Relaxed crystal structures

LiInO2 (I41/amd), relaxed in PBEsol:
{"group": "I4_1/amd", "origin": 1, "cell": {"a": 4.334, "c": 9.286}, "sites": [["In", "4a", 0, 0, 0], ["Li", "4b", 0, 0, 0.5], ["O", "8e", 0, 0, 0.2344]]}

InAlO3 (R-3), relaxed in r2SCAN:
{"group": "R-3", "cell": {"a": 5.095, "c": 14.016}, "sites": [["In", "6c", 0, 0, 0.3638], ["Al", "6c", 0, 0, 0.1543], ["O", "18f", 0.3158, 0.0331, 0.2424]]}

In17Al15O48 (P-1), relaxed in r2SCAN:
{"group": "P-1", "cell": {"a": 10.156, "b": 10.536, "c": 7.443, "alpha": 90.31, "beta": 90.06, "gamma": 90.05}, "sites": [["In", "1a", 0, 0, 0], ["Al", "1b", 0, 0, 0.5], ["Al", "1c", 0, 0.5, 0], ["Al", "1d", 0.5, 0, 0], ["Al", "1e", 0.5, 0.5, 0], ["Al", "1f", 0.5, 0, 0.5], ["Al", "1g", 0, 0.5, 0.5], ["Al", "1h", 0.5, 0.5, 0.5], ["Al", "2i", 0.2532, 0.2513, -0.0028], ["Al", "2i", 0.2535, 0.746, -0.0011], ["Al", "2i", 0.2496, 0.25, 0.4998], ["Al", "2i", 0.2509, 0.7481, 0.5016], ["In", "2i", 0.4887, 0.2793, 0.2525], ["In", "2i", 0.992, 0.281, 0.2525], ["In", "2i", 0.4899, 0.7773, 0.2503], ["In", "2i", 0.9918, 0.7741, 0.2544], ["In", "2i", 0.2648, 0.0289, 0.2513], ["In", "2i", 0.7548, 0.0303, 0.2595], ["In", "2i", 0.2591, 0.5271, 0.2474], ["In", "2i", 0.7581, 0.5275, 0.2507], ["O", "2i", 0.0551, 0.4781, 0.2502], ["O", "2i", 0.5553, 0.4778, 0.2503], ["O", "2i", 0.0649, 0.9707, 0.2683], ["O", "2i", 0.5536, 0.9768, 0.2509], ["O", "2i", 0.1943, 0.2265, 0.2477], ["O", "2i", 0.6902, 0.23, 0.2501], ["O", "2i", 0.1955, 0.7251, 0.2536], ["O", "2i", 0.6916, 0.7238, 0.2531], ["O", "2i", 0.35, 0.3988, 0.0588], ["O", "2i", 0.845, 0.4058, 0.0543], ["O", "2i", 0.3496, 0.8983, 0.0611], ["O", "2i", 0.8331, 0.8958, 0.0716], ["O", "2i", 0.4041, 0.1504, 0.0598], ["O", "2i", 0.8949, 0.1642, 0.0621], ["O", "2i", 0.4018, 0.6479, 0.0608], ["O", "2i", 0.9019, 0.651, 0.0595], ["O", "2i", 0.3482, 0.3996, 0.4385], ["O", "2i", 0.849, 0.3999, 0.4391], ["O", "2i", 0.3488, 0.8994, 0.4455], ["O", "2i", 0.85, 0.8969, 0.44], ["O", "2i", 0.3998, 0.1486, 0.4409], ["O", "2i", 0.8993, 0.1498, 0.4333], ["O", "2i", 0.4024, 0.6494, 0.4422], ["O", "2i", 0.9015, 0.6488, 0.4442]]}
